Relaxed structures: Pm-3m LaCd(111) on P-6m2 InSe(0001)

4 cells of LaCd(111) on 7 of InSe(0001), with [1-10] along [5-4-10]; the film is strained by −3.6% and −3.6% in the plane and +4.0% along its normal. The learned potential PET-MAD placed the film on the substrate, for up to three pairs of terminations. DFT then relaxed up to 6 Å on each side of the interface, with the rest of the substrate held and the rest of the film rigid, and the same atoms of each slab alone.

The interface (24 Cd, 56 In, 24 La and 56 Se atoms), relaxed in r2SCAN+rVV10:
160
Lattice="-2.013 10.4598 0 -8.0519 -6.9732 0 0 0 60.48" pbc="T T F"
Se -8.047 -6.966 7.364
Se -6.034 -3.48 7.364
Se -8.047 0.007 7.364
Se -4.021 0.007 7.364
Se -6.034 3.493 7.364
Se -2.008 3.493 7.364
Se -4.021 6.98 7.364
In -8.047 -4.643 8.635
In -6.034 -1.156 8.635
In -2.008 -1.156 8.635
In -8.047 2.331 8.635
In -4.021 2.331 8.635
In -6.034 5.817 8.635
In -2.008 5.817 8.635
In -8.052 -4.649 11.425
In -6.039 -1.162 11.425
In -2.013 -1.162 11.425
In -8.052 2.324 11.425
In -4.026 2.324 11.425
In -6.039 5.811 11.425
In -2.013 5.811 11.425
Se -6.039 -3.487 12.692
Se -8.052 0 12.692
Se -4.026 0 12.692
Se 0 0 12.692
Se -6.039 3.487 12.692
Se -2.013 3.487 12.692
Se -4.026 6.973 12.692
Se -8.052 -2.324 15.814
Se -4.026 -2.324 15.814
Se -6.039 1.162 15.814
Se -2.013 1.162 15.814
Se -8.052 4.649 15.814
Se -4.026 4.649 15.814
Se -2.013 8.135 15.814
In -6.039 -3.487 17.082
In -8.052 0 17.082
In -4.026 0 17.082
In 0 0 17.082
In -6.039 3.487 17.082
In -2.013 3.487 17.082
In -4.026 6.973 17.082
In -6.039 -3.487 19.87
In -8.052 0 19.87
In -4.026 0 19.87
In 0 0 19.87
In -6.039 3.487 19.87
In -2.013 3.487 19.87
In -4.026 6.973 19.87
Se -8.052 -2.324 21.138
Se -4.026 -2.324 21.138
Se -6.039 1.162 21.138
Se -2.013 1.162 21.138
Se -8.052 4.649 21.138
Se -4.026 4.649 21.138
Se -2.013 8.135 21.138
Se -6.039 -3.487 24.26
Se -8.052 0 24.26
Se -4.026 0 24.26
Se 0 0 24.26
Se -6.039 3.487 24.26
Se -2.013 3.487 24.26
Se -4.026 6.973 24.26
In -8.052 -4.649 25.527
In -6.039 -1.162 25.527
In -2.013 -1.162 25.527
In -8.052 2.324 25.527
In -4.026 2.324 25.527
In -6.039 5.811 25.527
In -2.013 5.811 25.527
In -8.052 -4.649 28.315
In -6.039 -1.162 28.315
In -2.013 -1.162 28.315
In -8.052 2.324 28.315
In -4.026 2.324 28.315
In -6.039 5.811 28.315
In -2.013 5.811 28.315
Se -6.039 -3.487 29.583
Se -8.052 0 29.583
Se -4.026 0 29.583
Se 0 0 29.583
Se -6.039 3.487 29.583
Se -2.013 3.487 29.583
Se -4.026 6.973 29.583
Se -8.052 -2.324 32.705
Se -4.026 -2.324 32.705
Se -6.039 1.162 32.705
Se -2.013 1.162 32.705
Se -8.052 4.649 32.705
Se -4.026 4.649 32.705
Se -2.013 8.135 32.705
In -4.013 0.002 33.935
In -2.016 3.483 33.95
In -8.037 -6.961 33.954
In -6.022 -3.477 34.001
In -8.047 -0.004 33.958
In -6.021 3.487 33.975
In -4.028 6.975 34.113
In -4.615 -0.519 36.633
In -2.61 9.589 36.603
In -8.727 -0.268 36.729
In -2.614 3.874 36.68
In -5.852 4.048 36.734
In -5.353 -3.438 36.757
In -3.871 6.804 37.158
Se -6.573 1.368 37.636
Se -7.918 -2.776 37.669
Se -2.515 0.788 38.168
La -6.472 5.438 39.75
La -3.084 8.884 39.835
La -5.015 0.557 39.94
La -1.331 3.178 39.935
Se -9.156 4.201 39.989
Se -4.277 3.519 40.204
Se -1.423 6.351 40.202
Se -4.054 -2.182 40.262
Cd -7.597 2.534 41.964
Cd -6.365 -2.748 42.057
Cd -3.431 5.795 42.052
Cd -2.49 0.718 42.273
La -7.551 -5.606 42.921
La -8.489 -0.427 42.903
La -3.374 -2.229 43.116
La -4.592 3.009 43.085
Cd -5.423 0.035 44.046
Cd -1.563 3.611 44.01
Cd -2.416 8.941 44.029
Cd -6.586 5.375 44.051
La -7.512 2.467 45.343
La -6.533 -2.759 45.391
La -3.486 5.971 45.363
La -2.473 0.744 45.509
Cd -7.515 -5.662 46.468
Cd -3.489 -2.175 46.468
Cd -8.521 -0.432 46.468
Cd -4.495 3.054 46.468
La -5.502 0.149 47.64
La -1.476 3.635 47.64
La -6.508 5.379 47.64
La -2.482 8.865 47.64
Cd -6.509 -2.755 48.803
Cd -2.483 0.731 48.803
Cd -7.516 2.475 48.803
Cd -3.49 5.961 48.803
La -7.52 -5.664 49.882
La -3.494 -2.178 49.882
La -8.526 -0.434 49.882
La -4.5 3.052 49.882
Cd -5.508 0.145 51.266
Cd -1.482 3.632 51.266
Cd -6.515 5.375 51.266
Cd -2.489 8.862 51.266
La -6.516 -2.762 52.241
La -2.49 0.724 52.241
La -7.522 2.467 52.241
La -3.496 5.954 52.241
Cd -7.52 -5.669 53.106
Cd -3.494 -2.182 53.106
Cd -8.527 -0.439 53.106
Cd -4.501 3.048 53.106

The strained slab of Pm-3m LaCd(111) alone (24 Cd and 24 La atoms), relaxed in r2SCAN+rVV10:
48
Lattice="-2.013 10.4598 0 -8.0519 -6.9732 0 0 0 25.6" pbc="T T F"
La -2.508 8.828 6.579
La -1.671 3.536 6.735
La -6.411 5.18 6.742
La -5.459 0.266 6.854
Cd -6.53 -2.821 7.152
Cd -2.384 0.583 7.912
Cd -7.694 2.413 7.888
Cd -3.457 6.038 7.871
La -7.425 -5.421 8.902
La -3.73 -2.239 8.899
La -8.366 -0.628 8.9
La -4.516 3.027 8.879
Cd -2.478 8.886 9.758
Cd -1.595 3.627 10.149
Cd -5.466 0.234 10.203
Cd -6.42 5.307 10.166
La -6.518 -2.768 11.162
La -2.414 0.665 11.261
La -7.608 2.461 11.25
La -3.45 6.061 11.251
Cd -7.513 -5.659 12.35
Cd -3.487 -2.172 12.35
Cd -8.52 -0.429 12.35
Cd -4.494 3.058 12.35
La -5.5 0.152 13.522
La -1.474 3.639 13.522
La -6.507 5.382 13.522
La -2.481 8.869 13.522
Cd -6.508 -2.752 14.684
Cd -2.482 0.735 14.684
Cd -7.514 2.478 14.684
Cd -3.488 5.964 14.684
La -7.518 -5.661 15.764
La -3.492 -2.174 15.764
La -8.525 -0.431 15.764
La -4.499 3.056 15.764
Cd -5.507 0.148 17.148
Cd -1.481 3.635 17.148
Cd -6.513 5.378 17.148
Cd -2.487 8.865 17.148
La -6.514 -2.759 18.123
La -2.488 0.727 18.123
La -7.521 2.471 18.123
La -3.495 5.957 18.123
Cd -7.519 -5.665 18.988
Cd -3.493 -2.179 18.988
Cd -8.525 -0.435 18.988
Cd -4.499 3.051 18.988

The interface (24 Cd, 56 In, 24 La and 56 Se atoms), relaxed in r2SCAN+rVV10:
160
Lattice="-2.013 10.4598 0 -8.0519 -6.9732 0 0 0 60.48" pbc="T T F"
Se -8.047 -6.966 7.565
Se -6.034 -3.48 7.565
Se -8.047 0.007 7.565
Se -4.021 0.007 7.565
Se -6.034 3.493 7.565
Se -2.008 3.493 7.565
Se -4.021 6.98 7.565
In -8.047 -4.643 8.837
In -6.034 -1.156 8.837
In -2.008 -1.156 8.837
In -8.047 2.331 8.837
In -4.021 2.331 8.837
In -6.034 5.817 8.837
In -2.008 5.817 8.837
In -8.052 -4.649 11.627
In -6.039 -1.162 11.627
In -2.013 -1.162 11.627
In -8.052 2.324 11.627
In -4.026 2.324 11.627
In -6.039 5.811 11.627
In -2.013 5.811 11.627
Se -6.039 -3.487 12.894
Se -8.052 0 12.894
Se -4.026 0 12.894
Se 0 0 12.894
Se -6.039 3.487 12.894
Se -2.013 3.487 12.894
Se -4.026 6.973 12.894
Se -8.052 -2.324 16.016
Se -4.026 -2.324 16.016
Se -6.039 1.162 16.016
Se -2.013 1.162 16.016
Se -8.052 4.649 16.016
Se -4.026 4.649 16.016
Se -2.013 8.135 16.016
In -6.039 -3.487 17.284
In -8.052 0 17.284
In -4.026 0 17.284
In 0 0 17.284
In -6.039 3.487 17.284
In -2.013 3.487 17.284
In -4.026 6.973 17.284
In -6.039 -3.487 20.072
In -8.052 0 20.072
In -4.026 0 20.072
In 0 0 20.072
In -6.039 3.487 20.072
In -2.013 3.487 20.072
In -4.026 6.973 20.072
Se -8.052 -2.324 21.34
Se -4.026 -2.324 21.34
Se -6.039 1.162 21.34
Se -2.013 1.162 21.34
Se -8.052 4.649 21.34
Se -4.026 4.649 21.34
Se -2.013 8.135 21.34
Se -6.039 -3.487 24.461
Se -8.052 0 24.461
Se -4.026 0 24.461
Se 0 0 24.461
Se -6.039 3.487 24.461
Se -2.013 3.487 24.461
Se -4.026 6.973 24.461
In -8.052 -4.649 25.729
In -6.039 -1.162 25.729
In -2.013 -1.162 25.729
In -8.052 2.324 25.729
In -4.026 2.324 25.729
In -6.039 5.811 25.729
In -2.013 5.811 25.729
In -8.052 -4.649 28.517
In -6.039 -1.162 28.517
In -2.013 -1.162 28.517
In -8.052 2.324 28.517
In -4.026 2.324 28.517
In -6.039 5.811 28.517
In -2.013 5.811 28.517
Se -6.039 -3.487 29.785
Se -8.052 0 29.785
Se -4.026 0 29.785
Se 0 0 29.785
Se -6.039 3.487 29.785
Se -2.013 3.487 29.785
Se -4.026 6.973 29.785
Se -8.052 -2.324 32.907
Se -4.026 -2.324 32.907
Se -6.039 1.162 32.907
Se -2.013 1.162 32.907
Se -8.052 4.649 32.907
Se -4.026 4.649 32.907
Se -2.013 8.135 32.907
In -4.038 6.978 34.037
In -6.024 -3.486 34.103
In -0.003 0.01 34.092
In -2.007 3.485 34.11
In -6.058 3.463 34.21
In -8.069 -0.033 34.285
In -4.053 0.031 34.412
In -3.981 6.976 36.806
In -7.901 -6.842 36.881
In -5.809 -3.511 36.926
In -1.9 3.627 36.932
In -5.95 2.955 36.973
In -7.57 0.412 37.072
In -4.466 0.381 37.431
Se -2.01 8.222 38.1
Se -7.826 -2.291 38.238
Se -1.847 1.266 38.238
Se -3.84 -2.312 38.369
Se -7.927 4.724 38.426
Se -3.632 4.943 38.508
Se -7.132 0.772 40.026
La -5.395 3.092 40.108
La -8.074 -4.554 40.32
La -3.603 7.282 40.539
Cd -9.074 2.695 40.713
La -5.161 -1.21 40.945
Cd -8.662 -1.363 41.061
Cd -6.811 5.749 41.243
Cd -2.942 1.289 41.25
Cd -3.022 4.376 42.257
Cd -7.382 1.181 42.865
Cd -6.652 -3.421 42.996
Cd -2.407 -0.838 42.983
La -9.351 3.76 43.642
La -5.26 6.646 43.812
La -4.437 2.028 43.923
La -8.738 -1.437 44.19
Cd -5.389 -1.124 44.549
Cd -1.37 2.446 44.705
Cd -2.538 8.014 44.965
Cd -6.568 4.181 45.271
La -6.504 -3.894 46.248
La -2.478 -0.408 46.248
La -7.51 1.336 46.248
La -3.484 4.822 46.248
Cd -8.517 -1.57 47.421
Cd -4.491 1.917 47.421
Cd -9.523 3.66 47.421
Cd -5.497 7.147 47.421
La -5.499 -0.991 48.494
La -1.473 2.495 48.494
La -6.506 4.239 48.494
La -2.48 7.725 48.494
Cd -6.509 -3.895 49.795
Cd -2.483 -0.409 49.795
Cd -7.515 1.335 49.795
Cd -3.489 4.821 49.795
La -8.527 -1.576 50.894
La -4.502 1.91 50.894
La -9.534 3.654 50.894
La -5.508 7.14 50.894
Cd -5.507 -0.995 51.951
Cd -1.481 2.491 51.951
Cd -6.514 4.234 51.951
Cd -2.488 7.721 51.951
La -6.516 -3.904 53.119
La -2.49 -0.418 53.119
La -7.522 1.326 53.119
La -3.496 4.812 53.119

The strained slab of Pm-3m LaCd(111) alone (24 Cd and 24 La atoms), relaxed in r2SCAN+rVV10:
48
Lattice="-2.013 10.4598 0 -8.0519 -6.9732 0 0 0 26.88" pbc="T T F"
Cd -6.569 -4.223 6.95
Cd -8.36 -1.727 7.581
Cd -9.41 3.292 7.635
Cd -4.612 1.572 7.809
La -1.437 2.25 8.25
La -6.41 4.256 8.432
La -5.252 -1.59 8.458
La -2.736 7.345 8.523
Cd -7.485 1.026 8.85
Cd -2.394 -0.496 9.629
Cd -3.388 4.34 9.713
Cd -6.633 -4.253 9.962
La -8.5 -1.642 10.821
La -5.385 6.881 10.845
La -4.683 1.568 10.904
La -9.405 3.128 10.851
Cd -1.445 2.194 11.583
Cd -5.483 -1.387 11.949
Cd -6.508 4.056 11.916
Cd -2.508 7.411 12.072
La -6.511 -4.197 13.147
La -2.486 -0.71 13.147
La -7.518 1.033 13.147
La -3.492 4.52 13.147
Cd -8.524 -1.872 14.319
Cd -4.498 1.614 14.319
Cd -9.531 3.358 14.319
Cd -5.505 6.844 14.319
La -5.507 -1.294 15.392
La -1.481 2.193 15.392
La -6.514 3.936 15.392
La -2.488 7.423 15.392
Cd -6.517 -4.198 16.693
Cd -2.491 -0.711 16.693
Cd -7.523 1.032 16.693
Cd -3.497 4.519 16.693
La -8.535 -1.879 17.792
La -4.51 1.608 17.792
La -9.542 3.351 17.792
La -5.516 6.838 17.792
Cd -5.515 -1.298 18.85
Cd -1.489 2.189 18.85
Cd -6.522 3.932 18.85
Cd -2.496 7.419 18.85
La -6.524 -4.207 20.018
La -2.498 -0.72 20.018
La -7.53 1.023 20.018
La -3.504 4.51 20.018
